Relaxed structures: Pm-3m CoGa(110) on Pn-3m Ag2O(110)

3 cells of CoGa(110) on 1 of Ag2O(110), with [1-11] along [001]; the film is strained by −3.7% and −3.7% in the plane and +2.9% along its normal. The learned potential PET-MAD placed the film on the substrate, for up to three pairs of terminations. DFT then relaxed up to 6 Å on each side of the interface, with the rest of the substrate held and the rest of the film rigid, and the same atoms of each slab alone.

The interface (28 Ag, 18 Co, 18 Ga and 14 O atoms), relaxed in r2SCAN+rVV10:
78
Lattice="4.7286 0 0 0 6.6872 0 0 0 48" pbc="T T F"
Ag 2.149 0.013 7.062
O 0.094 0.017 7.731
O 2.53 3.36 7.819
Ag 3.848 1.828 8.008
Ag 3.861 4.883 7.996
Ag 1.35 3.36 9.478
Ag 1.008 0.007 9.642
O 0.085 3.356 11.125
O 2.38 0.013 11.209
Ag 3.593 1.687 11.18
Ag 3.591 5.024 11.187
Ag 1.182 0 12.861
Ag 1.182 3.344 12.861
O 0 0 14.533
Ag 3.546 1.672 14.533
O 2.364 3.344 14.533
Ag 3.546 5.015 14.533
Ag 1.182 0 16.205
Ag 1.182 3.344 16.205
O 2.364 0 17.877
Ag 3.546 1.672 17.877
O 0 3.344 17.877
Ag 3.546 5.015 17.877
Ag 1.182 0 19.549
Ag 1.182 3.344 19.549
O 0 0 21.22
Ag 3.546 1.672 21.22
O 2.364 3.344 21.22
Ag 3.546 5.015 21.22
Ag 1.182 0 22.892
Ag 1.182 3.344 22.892
Ag 3.643 1.605 24.522
Ag 3.532 4.864 24.547
O 2.422 6.634 24.511
O 0.14 3.259 24.667
Ag 0.885 6.429 25.865
Ag 1.562 3.005 26.165
O 4.095 6.011 27.148
O 2.792 2.89 27.8
Ag 4.461 1.323 28.099
Ag 0.067 4.169 28.197
Ag 2.211 6.087 28.295
Ga 2.259 2.799 29.607
Ga 0.733 0.516 30.33
Ga 3.78 5.02 30.409
Co 4.666 2.769 30.517
Co 3.068 0.632 30.553
Co 1.441 4.917 30.556
Ga 3.829 1.687 32.485
Ga 0.685 3.868 32.505
Ga 2.254 6.121 32.484
Co 4.62 6.125 32.542
Co 1.471 1.652 32.552
Co 3.041 3.896 32.557
Ga 0.679 0.55 34.553
Co 3.045 0.546 34.577
Ga 2.254 2.774 34.561
Co 4.617 2.776 34.587
Co 1.467 5.008 34.581
Ga 3.832 5.005 34.554
Co 1.466 1.662 36.612
Ga 3.83 1.662 36.64
Ga 0.678 3.891 36.64
Co 3.042 3.891 36.612
Ga 2.254 6.12 36.64
Co 4.618 6.12 36.612
Co 3.042 0.547 38.64
Co 4.618 2.776 38.64
Co 1.466 5.005 38.64
Ga 0.678 0.548 38.684
Ga 2.254 2.777 38.684
Ga 3.83 5.006 38.684
Co 1.468 1.663 40.608
Co 3.044 3.892 40.608
Co 4.62 6.121 40.608
Ga 3.832 1.665 40.98
Ga 0.68 3.894 40.98
Ga 2.256 6.123 40.98

The strained slab of Pm-3m CoGa(110) alone (18 Co and 18 Ga atoms), relaxed in r2SCAN+rVV10:
36
Lattice="4.7286 0 0 0 6.6872 0 0 0 24" pbc="T T F"
Ga 0.676 0.537 6.588
Ga 2.253 2.766 6.588
Ga 3.829 4.995 6.588
Co 3.041 0.537 6.971
Co 4.617 2.766 6.971
Co 1.464 4.995 6.971
Co 1.464 1.651 8.94
Ga 3.828 1.651 8.901
Ga 0.676 3.88 8.901
Co 3.04 3.88 8.94
Ga 2.252 6.109 8.901
Co 4.616 6.109 8.94
Ga 0.676 0.536 10.95
Ga 2.252 2.765 10.95
Ga 3.828 4.994 10.95
Co 3.04 0.536 10.981
Co 4.617 2.765 10.981
Co 1.464 4.994 10.981
Co 1.464 1.65 13.006
Ga 3.829 1.651 13.034
Ga 0.676 3.88 13.034
Co 3.04 3.879 13.006
Ga 2.253 6.109 13.034
Co 4.617 6.109 13.006
Co 3.04 0.535 15.034
Co 4.617 2.764 15.034
Co 1.464 4.993 15.034
Ga 0.676 0.536 15.077
Ga 2.252 2.765 15.077
Ga 3.829 4.994 15.077
Co 1.466 1.652 17.002
Co 3.043 3.881 17.002
Co 4.619 6.11 17.002
Ga 3.83 1.653 17.374
Ga 0.678 3.882 17.374
Ga 2.254 6.111 17.374
